Relaxed point defects in Ti4B2O11 (P2/c)

Each is one defect in a periodic cell, named by the atoms that it adds and removes. Nearby atoms may have rearranged, and its site needn't be the most stable one. Unless it was free, the lattice is the bulk crystal's, which may come from another functional.

O in place of one B atom (B11O67Ti24, charge -3), loosely relaxed in r2SCAN:
102
Lattice="8.9278 0 0.0083 0 8.9293 0 -0.4719 0 12.9713" pbc="T T T"
O 7.374 1.505 0.217
O 7.365 4.444 0.226
O 7.435 7.355 0.219
O 5.353 8.691 1.014
O 5.294 2.945 1.271
O 5.246 5.863 1.264
Ti 7.138 2.929 1.491
Ti 7.079 5.914 1.493
Ti 6.921 8.893 1.49
O 2.897 2.988 1.628
O 2.853 5.959 1.609
O 2.667 8.87 1.605
O 0.237 0.029 1.706
Ti 1.59 1.385 1.721
O 0.303 2.997 1.664
Ti 1.419 4.458 1.729
O 0.265 5.898 1.671
Ti 1.423 7.522 1.712
B 4.205 3.254 2.005
B 4.153 6.215 1.993
O 7.124 1.552 2.835
O 7.138 4.464 2.81
O 7.088 7.379 2.821
O 4.585 0.702 2.959
O 4.375 3.898 3.223
O 4.344 6.818 3.213
O 1.57 1.488 3.705
O 1.542 4.448 3.694
O 1.469 7.393 3.675
O 4.134 1.667 4.057
B 4.542 0.291 4.381
B 4.52 3.085 4.386
B 4.485 6.196 4.424
Ti 7.264 1.512 4.749
Ti 7.2 7.464 4.734
O 8.389 0.01 4.786
O 8.398 3.01 4.822
Ti 7.207 4.465 4.759
O 8.355 5.983 4.817
O 5.852 0.042 4.872
O 5.872 3.058 4.891
O 5.785 5.98 4.868
Ti 1.658 8.882 4.943
Ti 1.678 2.978 5.028
Ti 1.566 5.93 4.966
O 3.444 8.627 5.019
O 3.39 5.899 5.161
O 3.44 3.242 5.331
O 1.408 1.447 6.232
O 1.264 4.465 6.238
O 1.318 7.432 6.232
O 7.159 1.503 6.778
O 7.157 4.49 6.787
O 7.14 7.46 6.775
O 5.019 0.065 7.79
O 5.023 3.034 7.802
O 5.015 6.018 7.794
Ti 6.869 0.032 7.989
Ti 6.868 3.002 7.978
Ti 6.863 5.998 7.985
O 2.647 2.954 8.145
O 2.641 5.917 8.134
O 2.655 8.888 8.144
Ti 1.238 1.463 8.182
O 0.087 2.939 8.176
Ti 1.217 4.444 8.195
O 0.08 5.937 8.195
Ti 1.228 7.419 8.176
O 0.089 8.911 8.175
B 3.949 2.686 8.523
B 3.945 5.657 8.513
B 3.958 8.63 8.522
O 6.906 1.492 9.29
O 6.901 4.461 9.289
O 6.911 7.448 9.286
O 4.105 1.988 9.713
O 4.106 4.967 9.707
O 4.125 7.938 9.713
O 1.315 1.476 10.138
O 1.308 4.457 10.134
O 1.317 7.439 10.137
B 4.267 2.679 10.907
B 4.268 5.659 10.902
B 4.28 8.626 10.912
O 8.14 2.952 11.237
O 8.143 5.911 11.219
O 8.142 8.907 11.249
Ti 6.992 1.46 11.287
O 5.567 2.947 11.281
Ti 6.988 4.435 11.264
O 5.57 5.921 11.281
Ti 7.005 7.41 11.31
O 5.583 8.89 11.285
Ti 1.356 0.024 11.46
Ti 1.345 3.001 11.476
Ti 1.345 5.98 11.47
O 3.194 0.05 11.616
O 3.193 3.033 11.627
O 3.193 6.009 11.622
O 1.035 7.436 12.642
O 1.074 1.501 12.652
O 1.077 4.469 12.65

Ti in place of one O atom (B12O65Ti25, charge +2, atomic moments summing to 1.7 μB), loosely relaxed in r2SCAN:
102
Lattice="8.9278 0 0.0083 0 8.9293 0 -0.4719 0 12.9713" pbc="T T T"
O 7.448 7.393 0.248
O 7.45 1.476 0.256
O 7.422 4.432 0.304
O 5.154 8.823 1.239
Ti 6.946 8.884 1.237
O 5.387 2.872 1.426
O 5.387 5.936 1.391
Ti 7.227 5.888 1.525
O 2.865 0.033 1.637
Ti 1.601 1.574 1.55
Ti 7.226 2.945 1.564
Ti 1.612 7.437 1.56
O 0.38 3.026 1.686
O 2.988 3.004 1.657
Ti 1.53 4.504 1.673
O 0.377 5.957 1.686
O 2.984 5.962 1.683
B 4.153 0.279 2.039
B 4.281 3.281 2.073
B 4.28 6.262 2.073
O 7.385 1.335 2.794
O 7.212 4.451 2.828
O 7.369 7.595 2.797
Ti -0.047 8.922 3.131
O 4.355 0.945 3.225
O 4.389 4.003 3.254
O 4.388 6.989 3.256
O 1.363 1.367 3.659
O 1.544 4.449 3.665
O 1.379 7.572 3.674
B 4.528 0.27 4.417
B 4.488 3.276 4.429
B 4.488 6.258 4.433
O 5.825 0.022 4.808
O 5.783 2.984 4.834
O 8.352 2.986 4.822
Ti 7.223 4.48 4.816
O 5.785 5.965 4.834
O 8.353 5.97 4.822
Ti 7.143 1.538 4.922
Ti 1.553 2.936 4.909
Ti 1.553 5.9 4.939
Ti 7.145 7.427 4.894
O 8.365 0.016 5.03
O 3.386 2.871 5.079
O 3.384 5.914 5.108
O 3.493 8.849 5.195
Ti 1.691 8.886 5.232
O 1.344 1.512 6.238
O 1.298 4.435 6.169
O 1.34 7.36 6.244
O 7.082 1.514 6.795
O 7.095 4.473 6.767
O 7.079 7.446 6.79
O 4.99 0.069 7.808
O 4.982 3.051 7.804
O 4.981 6.012 7.81
Ti 6.805 0.024 8.041
Ti 6.8 3.023 8.039
Ti 6.801 5.957 8.014
Ti 1.21 4.446 8.122
O 2.61 8.881 8.135
Ti 1.191 1.484 8.213
O 2.609 2.95 8.155
O 0.046 2.958 8.18
O 0.047 5.917 8.175
O 2.608 5.894 8.157
Ti 1.192 7.412 8.226
O 0.049 8.904 8.168
B 3.912 2.694 8.542
B 3.912 5.653 8.549
B 3.913 8.642 8.54
O 6.866 1.496 9.305
O 6.863 4.474 9.307
O 6.869 7.443 9.298
O 4.094 2.016 9.736
O 4.094 4.989 9.75
O 4.101 7.98 9.742
O 1.303 1.498 10.151
O 1.308 4.473 10.16
O 1.301 7.444 10.153
B 4.261 2.684 10.938
B 4.261 5.67 10.944
B 4.26 8.644 10.948
Ti 6.99 1.481 11.244
Ti 6.988 7.411 11.23
O 8.126 8.904 11.234
O 5.565 2.939 11.337
O 8.131 2.961 11.257
Ti 6.966 4.444 11.288
O 5.567 5.914 11.34
O 8.129 5.916 11.259
Ti 1.347 0.026 11.414
Ti 1.359 3.027 11.413
Ti 1.357 5.952 11.426
O 5.562 8.884 11.369
O 3.165 0.067 11.654
O 3.18 3.024 11.668
O 3.18 6.032 11.665
O 1.031 1.488 12.672
O 1.112 4.48 12.688
O 1.039 7.473 12.673

Ti in place of one O atom (B12O65Ti25, charge +4), loosely relaxed in r2SCAN:
102
Lattice="8.9278 0 0.0083 0 8.9293 0 -0.4719 0 12.9713" pbc="T T T"
O 7.331 1.497 0.298
O 7.341 4.458 0.317
O 7.374 7.399 0.293
O 5.236 8.81 1.153
O 5.248 5.863 1.353
Ti 7.052 8.873 1.44
O 2.829 0.009 1.508
Ti 7.032 2.979 1.501
Ti 7.068 5.93 1.55
O 2.814 3.015 1.637
O 5.209 2.967 1.567
O 0.278 0.024 1.718
Ti 1.408 1.526 1.66
O 0.261 3.011 1.723
Ti 1.427 4.509 1.657
O 0.284 5.997 1.734
O 2.857 5.982 1.658
Ti 1.449 7.478 1.734
B 4.141 0.203 1.854
B 4.157 6.227 2.05
B 4.044 3.143 2.22
O 7.152 1.47 2.818
O 7.097 7.478 2.846
O 7.105 4.458 2.88
O 4.32 0.809 3.087
O 4.343 6.881 3.269
O 4.005 3.53 3.578
O 1.613 1.52 3.679
O 1.537 4.526 3.68
O 1.65 7.498 3.701
B 4.525 0.275 4.293
B 4.533 6.228 4.464
Ti 7.425 1.478 4.622
B 4.575 2.873 4.596
O 8.481 0.003 4.819
O 5.835 0.181 4.832
O 8.441 3.037 4.8
Ti 7.198 4.561 4.779
O 5.856 5.992 4.847
O 8.408 5.987 4.836
Ti 7.297 7.448 4.777
O 5.896 2.921 4.916
Ti 1.392 3.036 4.873
Ti 1.67 0.038 5.018
Ti 1.688 5.981 5.009
O 3.5 5.873 5.237
O 3.591 0.095 5.274
O 1.479 1.562 6.195
O 1.436 4.434 6.195
O 1.401 7.485 6.213
Ti 5.044 1.491 6.337
O 6.975 1.476 6.709
O 7.088 4.456 6.749
O 7.096 7.493 6.743
O 4.932 2.876 7.646
O 4.986 0.12 7.757
O 4.977 6.028 7.762
Ti 6.789 5.973 7.906
O 0.062 0.03 8.114
O 0.049 2.966 8.115
Ti 7.051 3.036 8.107
O 0.061 5.958 8.108
Ti 7.045 8.881 8.12
O 2.64 0.029 8.154
Ti 1.278 1.488 8.23
O 2.622 3.006 8.2
Ti 1.228 4.503 8.209
O 2.613 5.967 8.159
Ti 1.229 7.417 8.223
B 3.924 5.691 8.533
B 3.931 8.66 8.538
B 3.909 2.735 8.583
O 6.91 1.5 9.275
O 6.838 4.466 9.261
O 6.892 7.427 9.273
O 4.179 2.092 9.745
O 4.111 4.988 9.704
O 4.146 7.977 9.7
O 1.285 1.517 10.124
O 1.268 4.485 10.125
O 1.273 7.478 10.126
B 4.259 5.668 10.915
B 4.269 8.651 10.918
B 4.269 2.728 10.98
Ti 6.974 1.49 11.314
O 8.104 2.977 11.259
Ti 6.959 4.469 11.321
O 5.559 5.928 11.316
O 8.105 5.938 11.254
Ti 6.966 7.434 11.3
O 5.568 8.905 11.319
O 8.107 8.918 11.269
Ti 1.341 3.028 11.448
O 5.562 2.966 11.398
Ti 1.343 0.034 11.497
Ti 1.344 6.008 11.475
O 3.171 0.081 11.603
O 3.171 6.031 11.615
O 3.161 3.058 11.66
O 1.024 1.533 12.671
O 1.036 4.505 12.678
O 1.041 7.46 12.671

Ti in place of one O atom (B12O65Ti25, charge +6), loosely relaxed in r2SCAN:
102
Lattice="8.9278 0 0.0083 0 8.9293 0 -0.4719 0 12.9713" pbc="T T T"
O 7.408 1.462 0.292
O 7.383 4.486 0.332
O 7.375 7.37 0.324
O 5.26 2.921 1.234
O 5.264 8.84 1.224
Ti 7.12 2.969 1.419
O 5.254 5.902 1.45
Ti 7.09 8.864 1.441
O 2.82 3.036 1.487
O 2.856 0.075 1.576
Ti 7.069 5.92 1.603
Ti 1.424 1.516 1.687
O 0.274 3.033 1.749
Ti 1.421 4.517 1.692
O 2.873 6.048 1.724
Ti 1.463 7.479 1.733
O 0.295 0.042 1.759
B 4.109 3.244 1.799
O 0.296 6.008 1.794
B 4.172 0.304 1.885
B 4.162 6.33 2.112
O 7.119 1.489 2.808
O 7.051 4.386 2.91
O 7.141 7.473 2.868
O 4.361 0.989 3.114
O 4.209 3.835 3.153
O 4.353 7.041 3.325
O 1.616 1.574 3.695
O 1.594 4.481 3.706
O 1.68 7.532 3.736
B 4.887 3.143 3.956
B 4.57 0.31 4.261
B 4.558 6.287 4.47
Ti 7.392 1.422 4.583
O 8.497 0.005 4.817
O 5.851 0.076 4.794
O 8.331 3.007 4.848
Ti 7.237 4.611 4.809
O 5.877 6.004 4.821
O 8.435 5.97 4.837
Ti 7.302 7.448 4.774
O 5.618 2.752 4.916
Ti 1.27 3.017 4.931
Ti 1.634 0.032 5.029
Ti 1.734 5.952 5.016
O 3.542 5.845 5.216
O 3.662 0.381 5.302
O 1.429 1.578 6.212
O 1.4 4.445 6.206
O 1.472 7.508 6.222
Ti 5.047 1.243 6.494
O 6.89 1.4 6.671
O 7.015 4.39 6.73
O 7.095 7.477 6.752
O 4.84 2.737 7.589
O 5.008 0.001 7.834
O 4.951 6.008 7.766
Ti 6.755 5.939 7.899
O 0.077 0.008 8.123
O 0.008 2.952 8.118
Ti 7.042 3.009 8.127
O 0.045 5.962 8.105
O 2.657 0.043 8.185
O 2.577 3.015 8.228
O 2.595 5.947 8.177
Ti 7.122 8.8 8.195
Ti 1.275 1.493 8.283
Ti 1.194 4.498 8.253
Ti 1.249 7.384 8.254
B 3.906 5.665 8.55
B 3.854 2.689 8.584
B 3.902 8.617 8.63
O 6.895 1.468 9.262
O 6.814 4.438 9.251
O 6.875 7.365 9.289
O 4.166 2.078 9.746
O 4.098 4.971 9.718
O 4.108 7.943 9.779
O 1.264 1.518 10.144
O 1.235 4.483 10.146
O 1.267 7.478 10.14
B 4.239 5.648 10.933
B 4.258 2.717 10.984
B 4.249 8.636 10.993
Ti 6.967 1.469 11.294
O 8.09 2.964 11.257
Ti 6.949 4.459 11.324
O 5.543 5.899 11.336
O 8.091 5.922 11.257
O 8.089 8.887 11.255
O 5.559 2.945 11.389
Ti 6.949 7.403 11.351
O 5.557 8.887 11.357
Ti 1.33 0.036 11.516
Ti 1.327 3.037 11.502
Ti 1.334 6.009 11.488
O 3.152 6.012 11.637
O 3.154 0.092 11.666
O 3.147 3.058 11.657
O 0.985 1.523 12.687
O 1.014 4.528 12.708
O 1.031 7.47 12.711

Ti in place of one O atom (B12O65Ti25, charge +3, atomic moments summing to 0.9 μB), loosely relaxed in r2SCAN:
102
Lattice="8.9278 0 0.0083 0 8.9293 0 -0.4719 0 12.9713" pbc="T T T"
O 7.343 1.494 0.29
O 7.349 4.453 0.311
O 7.377 7.398 0.28
O 5.24 8.809 1.14
O 5.24 5.862 1.35
Ti 7.059 8.874 1.447
O 2.836 0.006 1.505
O 5.22 2.951 1.534
Ti 7.044 2.971 1.528
O 2.828 3.016 1.63
Ti 7.062 5.926 1.561
O 0.289 0.03 1.718
Ti 1.426 1.527 1.672
O 0.275 3.007 1.715
Ti 1.434 4.509 1.678
O 0.29 5.998 1.729
O 2.855 5.983 1.658
Ti 1.45 7.48 1.726
B 4.15 0.198 1.851
B 4.154 6.231 2.053
B 4.067 3.148 2.203
O 7.147 1.454 2.808
O 7.093 7.469 2.817
O 7.119 4.459 2.855
O 4.33 0.803 3.08
O 4.332 6.889 3.266
O 4.048 3.563 3.544
O 1.637 1.523 3.667
O 1.551 4.508 3.672
O 1.659 7.505 3.692
B 4.518 0.276 4.296
B 4.496 6.222 4.467
Ti 7.423 1.441 4.647
B 4.575 2.912 4.592
O 8.525 0.019 4.826
O 5.822 0.186 4.842
O 8.449 3.01 4.802
Ti 7.203 4.604 4.793
O 5.81 5.973 4.841
O 8.498 5.982 4.832
Ti 7.232 7.405 4.776
O 5.883 2.915 4.936
Ti 1.368 3.023 4.879
Ti 1.628 0.023 5
Ti 1.622 5.977 5.008
O 3.458 5.873 5.222
O 3.58 0.13 5.274
O 1.478 1.57 6.204
O 1.425 4.423 6.206
O 1.415 7.492 6.227
Ti 5.019 1.51 6.312
O 6.96 1.476 6.714
O 7.1 4.452 6.774
O 7.09 7.489 6.764
O 4.99 0.14 7.749
O 4.938 2.886 7.651
O 4.978 6.032 7.769
Ti 6.793 5.969 7.916
O 0.064 0.033 8.117
O 0.048 2.963 8.124
Ti 7.045 3.037 8.122
O 0.063 5.959 8.118
Ti 7.031 8.886 8.123
O 2.642 0.033 8.161
Ti 1.283 1.492 8.213
O 2.629 3.009 8.203
Ti 1.228 4.5 8.199
O 2.614 5.964 8.165
Ti 1.235 7.418 8.217
B 3.925 5.693 8.534
B 3.941 8.672 8.528
B 3.917 2.735 8.582
O 6.911 1.501 9.29
O 6.839 4.459 9.281
O 6.888 7.436 9.279
O 4.176 2.089 9.746
O 4.109 4.986 9.705
O 4.15 7.982 9.69
O 1.286 1.522 10.13
O 1.266 4.483 10.127
O 1.272 7.478 10.128
B 4.254 5.669 10.915
B 4.27 8.652 10.91
B 4.267 2.728 10.98
Ti 6.973 1.488 11.326
O 8.106 2.974 11.265
Ti 6.959 4.465 11.345
O 5.555 5.928 11.313
O 8.105 5.935 11.254
Ti 6.967 7.428 11.307
O 5.568 8.905 11.312
O 8.109 8.916 11.273
O 5.561 2.967 11.392
Ti 1.342 0.041 11.484
Ti 1.337 3.032 11.452
Ti 1.338 5.999 11.471
O 3.172 0.079 11.596
O 3.167 6.034 11.615
O 3.162 3.062 11.66
O 1.031 1.531 12.671
O 1.038 4.506 12.683
O 1.038 7.462 12.668

Ti in place of one O atom (B12O65Ti25, charge +1, atomic moments summing to 0.8 μB), loosely relaxed in r2SCAN:
102
Lattice="8.9278 0 0.0083 0 8.9293 0 -0.4719 0 12.9713" pbc="T T T"
O 7.463 1.483 0.249
O 7.452 7.38 0.236
O 7.416 4.431 0.3
O 5.194 8.827 1.282
Ti 7.003 8.88 1.251
O 5.386 2.871 1.426
O 5.384 5.934 1.391
Ti 7.226 5.888 1.536
O 2.881 0.034 1.624
Ti 1.593 1.567 1.551
Ti 7.228 2.946 1.565
O 2.987 3.008 1.647
Ti 1.603 7.451 1.564
O 0.38 3.027 1.68
Ti 1.536 4.507 1.669
O 0.374 5.954 1.677
O 2.982 5.955 1.673
B 4.168 0.283 2.043
B 4.277 3.278 2.07
B 4.273 6.256 2.071
O 7.392 1.347 2.812
O 7.207 4.446 2.834
O 7.365 7.572 2.811
Ti -0.028 8.919 3.131
O 4.336 0.96 3.233
O 4.383 3.997 3.253
O 4.378 6.977 3.257
O 1.372 1.384 3.656
O 1.547 4.452 3.654
O 1.384 7.549 3.665
B 4.507 0.276 4.423
B 4.485 3.277 4.432
B 4.483 6.249 4.437
O 5.81 0.021 4.803
O 5.781 2.99 4.837
O 8.361 2.989 4.834
Ti 7.227 4.485 4.825
O 5.781 5.953 4.833
O 8.362 5.97 4.835
Ti 7.134 1.538 4.906
Ti 1.548 2.942 4.904
Ti 1.546 5.904 4.936
Ti 7.131 7.436 4.875
O 8.368 0.017 5.027
O 3.385 2.88 5.089
O 3.382 5.912 5.117
Ti 1.653 8.895 5.207
O 3.472 8.853 5.193
O 1.298 4.439 6.18
O 1.344 1.521 6.252
O 1.335 7.363 6.252
O 7.078 1.512 6.795
O 7.093 4.471 6.772
O 7.074 7.445 6.792
O 4.986 0.07 7.809
O 4.98 3.051 7.805
O 4.979 6.014 7.811
Ti 6.809 0.023 8.029
Ti 6.804 3.024 8.042
Ti 6.805 5.962 8.013
Ti 1.207 4.442 8.113
O 2.61 8.886 8.147
Ti 1.191 1.478 8.202
O 0.042 2.96 8.187
O 2.609 2.955 8.159
O 0.044 5.918 8.181
O 2.608 5.898 8.159
Ti 1.193 7.409 8.213
O 0.046 8.904 8.169
B 3.911 2.696 8.543
B 3.911 5.654 8.549
B 3.913 8.643 8.542
O 6.863 1.495 9.307
O 6.859 4.472 9.312
O 6.869 7.439 9.3
O 4.095 2.015 9.736
O 4.093 4.988 9.748
O 4.102 7.975 9.742
O 1.305 1.5 10.15
O 1.304 7.445 10.149
O 1.311 4.473 10.16
B 4.262 2.683 10.938
B 4.262 5.669 10.943
B 4.262 8.642 10.947
Ti 6.99 1.477 11.245
Ti 6.99 7.41 11.232
O 8.129 8.903 11.233
O 5.565 2.936 11.338
O 8.134 2.964 11.252
Ti 6.969 4.443 11.292
O 5.567 5.913 11.338
O 8.134 5.912 11.252
Ti 1.348 0.023 11.408
Ti 1.358 3.02 11.407
Ti 1.356 5.954 11.421
O 5.563 8.884 11.363
O 3.171 0.068 11.654
O 3.183 3.027 11.667
O 3.183 6.032 11.663
O 1.035 1.486 12.668
O 1.114 4.481 12.681
O 1.042 7.475 12.668

Ti in place of one O atom (B12O65Ti25, charge +5, atomic moments summing to 0.9 μB), loosely relaxed in r2SCAN:
102
Lattice="8.9278 0 0.0083 0 8.9293 0 -0.4719 0 12.9713" pbc="T T T"
O 7.409 1.466 0.29
O 7.387 4.471 0.329
O 7.386 7.376 0.313
O 5.256 8.826 1.2
O 5.268 2.91 1.253
O 5.247 5.887 1.413
Ti 7.077 8.87 1.45
O 2.849 0.046 1.549
O 2.832 3.021 1.507
Ti 7.129 2.959 1.452
Ti 7.062 5.915 1.599
Ti 1.435 1.507 1.699
O 0.284 3.017 1.747
Ti 1.432 4.509 1.708
O 2.867 6.028 1.703
Ti 1.467 7.474 1.723
O 0.297 0.034 1.755
B 4.12 3.232 1.817
O 0.301 5.996 1.785
B 4.163 0.269 1.873
B 4.161 6.301 2.096
O 7.109 1.48 2.805
O 7.128 7.467 2.834
O 7.067 4.393 2.895
O 4.336 0.949 3.091
O 4.216 3.89 3.145
O 4.35 6.996 3.307
O 1.624 1.577 3.688
O 1.591 4.464 3.702
O 1.693 7.531 3.727
B 4.887 3.293 4.026
B 4.538 0.35 4.27
B 4.534 6.253 4.465
Ti 7.384 1.375 4.611
O 8.563 0.015 4.823
O 5.814 0.093 4.801
O 8.325 2.995 4.832
Ti 7.291 4.654 4.806
O 5.846 5.946 4.812
O 8.511 5.982 4.834
Ti 7.229 7.453 4.771
Ti 1.245 3.002 4.939
Ti 1.588 0.014 5.008
O 5.579 2.798 4.953
Ti 1.68 5.945 5.019
O 3.508 5.838 5.208
O 3.635 0.455 5.31
O 1.422 1.588 6.228
O 1.399 4.433 6.213
O 1.49 7.506 6.227
Ti 5.036 1.268 6.48
O 6.883 1.41 6.678
O 7.044 4.415 6.746
O 7.085 7.472 6.771
O 4.85 2.754 7.611
O 5.002 0.014 7.833
O 4.953 6.004 7.767
Ti 6.763 5.944 7.899
O 0.071 0.009 8.123
O 0.007 2.957 8.13
Ti 7.034 3.026 8.124
O 0.051 5.966 8.106
O 2.656 0.045 8.185
O 2.583 3.011 8.233
Ti 1.197 4.501 8.247
O 2.601 5.944 8.178
Ti 1.248 7.395 8.248
Ti 7.108 8.799 8.184
Ti 1.262 1.498 8.256
B 3.858 2.692 8.597
B 3.911 5.662 8.552
B 3.901 8.62 8.626
O 6.893 1.471 9.259
O 6.817 4.438 9.261
O 6.879 7.373 9.298
O 4.104 4.969 9.722
O 4.162 2.069 9.756
O 4.112 7.943 9.774
O 1.273 1.512 10.141
O 1.243 4.482 10.145
O 1.279 7.474 10.139
B 4.25 5.649 10.936
B 4.264 2.714 10.991
B 4.258 8.636 10.988
Ti 6.972 1.471 11.297
O 8.099 2.964 11.252
Ti 6.956 4.457 11.339
O 5.551 5.902 11.341
O 8.1 5.924 11.262
Ti 6.961 7.41 11.348
O 8.101 8.894 11.25
O 5.564 2.945 11.392
O 5.564 8.889 11.354
Ti 1.337 0.042 11.507
Ti 1.331 3.029 11.498
Ti 1.34 5.999 11.492
O 3.163 6.015 11.638
O 3.164 0.089 11.662
O 3.157 3.06 11.665
O 0.998 1.521 12.681
O 1.024 4.517 12.704
O 1.027 7.464 12.699

Ti in place of one B atom (B11O66Ti25, charge +1), loosely relaxed in r2SCAN:
102
Lattice="8.9278 0 0.0083 0 8.9293 0 -0.4719 0 12.9713" pbc="T T T"
O 7.402 1.486 0.28
O 7.338 4.403 0.27
O 7.484 7.352 0.283
O 5.466 8.618 1.09
Ti 4.269 0.893 1.216
O 5.17 2.72 1.257
O 5.239 5.839 1.294
Ti 7.203 2.884 1.501
Ti 7.068 5.846 1.489
O 2.683 0.016 1.598
Ti 7.249 8.794 1.621
O 2.877 2.895 1.658
O 0.272 3.014 1.681
Ti 1.461 4.492 1.727
O 0.312 5.916 1.691
O 2.875 5.957 1.666
Ti 1.501 7.414 1.738
O 0.257 8.886 1.717
Ti 1.344 1.462 1.804
B 4.163 3.242 2.043
B 4.192 6.225 2.045
O 7.167 1.459 2.796
O 7.117 4.426 2.806
O 7.149 7.373 2.819
O 4.43 1.072 3.101
O 4.384 3.944 3.188
O 4.362 6.904 3.227
O 1.474 1.479 3.665
O 1.544 4.436 3.669
O 1.515 7.406 3.666
B 4.521 0.321 4.233
B 4.511 3.244 4.4
B 4.506 6.242 4.432
O 5.801 0.025 4.727
O 8.362 0.001 4.808
Ti 7.206 1.465 4.835
O 5.802 3.003 4.822
O 8.358 2.978 4.804
Ti 7.215 4.456 4.773
O 5.803 5.976 4.84
O 8.363 5.956 4.807
Ti 7.206 7.432 4.85
Ti 1.579 2.964 5.012
Ti 1.59 5.919 4.998
Ti 1.614 8.886 4.995
O 3.426 8.901 4.966
O 3.413 2.914 5.101
O 3.421 5.89 5.148
O 1.334 1.455 6.216
O 1.311 4.439 6.214
O 1.343 7.422 6.211
O 7.092 1.481 6.768
O 7.124 4.483 6.769
O 7.104 7.474 6.774
O 5.006 3.058 7.794
O 5.01 6.046 7.836
O 5.001 0.044 7.97
Ti 6.837 3.013 7.972
Ti 6.842 5.987 8.01
Ti 6.827 0.024 8.078
O 2.629 2.948 8.138
Ti 1.223 1.465 8.194
O 0.074 2.947 8.193
Ti 1.222 4.447 8.224
O 0.075 5.933 8.187
O 2.632 5.919 8.161
Ti 1.225 7.427 8.221
O 0.072 8.907 8.192
O 2.627 8.895 8.157
B 3.934 2.71 8.527
B 3.937 5.675 8.553
B 3.894 8.701 8.685
O 6.919 1.509 9.314
O 6.89 4.47 9.295
O 6.913 7.442 9.321
O 4.103 2.057 9.736
O 4.109 5.019 9.762
O 3.934 8.144 9.95
O 1.374 1.451 10.183
O 1.331 4.462 10.169
O 1.324 7.455 10.179
B 4.287 2.73 10.927
B 4.285 5.702 10.957
B 4.275 8.757 11.138
Ti 6.997 4.436 11.243
Ti 7.024 1.472 11.275
O 5.595 2.955 11.317
O 8.166 2.969 11.271
O 8.158 5.911 11.272
O 5.594 5.955 11.334
Ti 7.015 7.401 11.33
O 8.182 8.915 11.297
O 5.628 0 11.372
Ti 1.325 0.071 11.505
Ti 1.379 3.033 11.488
Ti 1.382 6.011 11.484
O 3.224 3.054 11.692
O 3.213 6.047 11.692
O 3.308 0.23 12.02
O 1.063 1.512 12.706
O 1.114 4.47 12.71
O 1.087 7.449 12.703

B in place of one O atom (B13O65Ti24, charge +1), loosely relaxed in r2SCAN:
102
Lattice="8.9278 0 0.0083 0 8.9293 0 -0.4719 0 12.9713" pbc="T T T"
O 7.36 1.486 0.287
O 7.426 4.485 0.283
O 7.336 7.47 0.289
O 5.295 3.064 1.166
O 5.228 5.909 1.276
O 2.875 3.072 1.425
O 5.212 0.04 1.47
Ti 7.039 0.02 1.546
Ti 7.134 2.983 1.481
Ti 7.064 5.962 1.469
O 2.833 8.805 1.534
Ti 1.483 1.506 1.607
Ti 1.474 4.505 1.704
O 0.295 5.954 1.73
O 2.849 5.965 1.652
Ti 1.414 7.475 1.712
O 0.295 0.076 1.777
O 0.338 2.961 1.78
B 4.173 3.015 1.847
B 4.029 0.367 2.019
B 4.159 6.251 2.012
O 7.098 1.561 2.82
O 7.085 4.481 2.82
O 7.127 7.456 2.811
O 4.341 6.869 3.229
O 4.215 2.803 3.262
B 3.697 1.357 3.398
O 2.191 1.452 3.638
O 1.659 4.421 3.676
O 1.592 7.438 3.683
B 4.534 6.257 4.448
B 4.472 0.396 4.621
B 4.562 2.944 4.646
O 8.444 0.032 4.737
O 8.458 3.011 4.742
O 5.819 0.111 4.766
Ti 7.31 1.511 4.774
Ti 7.263 4.5 4.751
O 5.841 6.013 4.83
O 8.403 5.99 4.759
Ti 7.239 7.47 4.761
O 5.887 3.029 4.92
Ti 1.648 5.933 4.928
Ti 1.669 3.022 5.095
Ti 1.66 8.833 5.081
O 3.464 5.863 5.166
O 3.491 8.696 5.313
O 3.494 3.066 5.45
O 1.325 1.471 6.161
O 1.322 4.479 6.209
O 1.341 7.389 6.215
O 7.147 7.485 6.738
O 7.173 1.512 6.75
O 7.179 4.508 6.754
O 5.029 0.085 7.799
O 5.039 3.047 7.817
O 5.03 6.021 7.807
Ti 6.86 0.044 7.991
Ti 6.871 3.027 7.962
Ti 6.862 5.999 7.968
O 2.646 8.912 8.136
Ti 1.236 1.48 8.222
O 0.098 2.964 8.162
O 2.646 2.95 8.151
Ti 1.238 4.467 8.225
O 0.092 5.944 8.188
O 2.648 5.927 8.157
Ti 1.241 7.429 8.221
O 0.098 8.914 8.164
B 3.955 2.693 8.532
B 3.956 5.671 8.538
B 3.953 8.656 8.523
O 6.918 1.511 9.29
O 6.918 4.487 9.289
O 6.908 7.467 9.287
O 4.112 2.007 9.728
O 4.111 4.992 9.737
O 4.106 7.975 9.721
O 1.29 1.495 10.161
O 1.296 4.469 10.164
O 1.302 7.456 10.163
B 4.264 2.7 10.918
B 4.257 5.673 10.936
B 4.255 8.654 10.92
Ti 6.971 1.486 11.248
Ti 6.977 4.463 11.234
O 5.563 2.973 11.308
O 8.125 2.964 11.278
O 5.56 5.938 11.326
O 8.118 5.956 11.26
Ti 6.966 7.441 11.257
O 5.553 8.924 11.319
O 8.118 8.923 11.275
Ti 1.341 0.01 11.444
Ti 1.345 3.027 11.451
Ti 1.335 5.992 11.502
O 3.167 0.054 11.647
O 3.169 3.035 11.632
O 3.168 6.012 11.655
O 1.05 1.492 12.697
O 1.016 4.493 12.684
O 1.01 7.455 12.693
